Relaxed point defects in Zn2AsInTe2 (P3m1)

Each is one defect in a periodic cell, named by the atoms that it adds and removes. Nearby atoms may have rearranged, and its site needn't be the most stable one. Unless it was free, the lattice is the bulk crystal's, which may come from another functional.

One Te vacancy (As12In12Te23Zn24), relaxed in r2SCAN:
71
Lattice="0 0 10.6003 12.9691 7.4877 0 -12.9691 7.4877 0" pbc="T T T"
Zn -2.051 3.812 0.012
Zn 2.049 3.812 0.012
Zn -8.63 7.477 0.029
Zn 8.628 7.477 0.029
Zn -2.163 11.223 0.005
Zn 2.161 11.223 0.005
Zn -0.001 0.064 0.21
As -6.463 3.775 2.438
As 6.461 3.775 2.438
As -4.338 7.545 2.406
As -0.001 7.451 2.354
As 4.336 7.545 2.406
As -2.154 11.274 2.448
As 2.152 11.274 2.448
As -2.03 3.74 2.467
As 2.028 3.74 2.467
As -8.661 7.501 2.464
As 8.659 7.501 2.464
As -0.001 0.331 2.676
In -4.251 2.55 3.17
In 4.249 2.55 3.17
In -2.202 6.247 3.198
In 2.2 6.247 3.198
In -10.891 6.313 3.218
In 10.889 6.313 3.218
In -4.333 10.032 3.248
In -0.001 9.953 3.191
In 4.331 10.032 3.248
In -6.474 6.274 3.251
In 6.472 6.274 3.251
In -0.001 2.869 4.077
Te -4.332 2.529 6.103
Te 4.33 2.529 6.103
Te -6.477 6.227 6.144
Te -2.128 6.198 6.081
Te 2.125 6.198 6.081
Te 6.475 6.227 6.144
Te -4.31 9.952 6.133
Te -0.001 9.998 6.115
Te 4.308 9.952 6.133
Te -2.156 13.679 6.141
Te 2.153 13.679 6.141
Zn -0.001 4.526 6.442
Zn -6.482 8.731 7.034
Zn -2.124 8.693 7.027
Zn 2.122 8.693 7.027
Zn 6.48 8.731 7.034
Zn -4.281 5.026 7.07
Zn 4.279 5.026 7.07
Zn -4.346 12.437 7.054
Zn 4.344 12.437 7.054
Zn -0.001 12.47 7.15
Zn -10.361 8.474 7.255
Zn 10.359 8.474 7.255
Te -0.001 4.902 9.346
Te -2.151 8.731 9.645
Te 2.149 8.731 9.645
Te -4.286 4.997 9.689
Te 4.284 4.997 9.689
Te 8.641 4.988 9.672
Te -6.503 8.75 9.655
Te 6.501 8.75 9.655
Te 4.326 12.476 9.672
Te -2.149 1.265 9.751
Te 2.147 1.265 9.751
Te -0.001 12.539 9.767
Zn -0.001 7.376 10.484
Zn -6.464 3.762 10.594
Zn 6.461 3.762 10.594
Zn -4.331 7.509 10.565
Zn 4.329 7.509 10.565
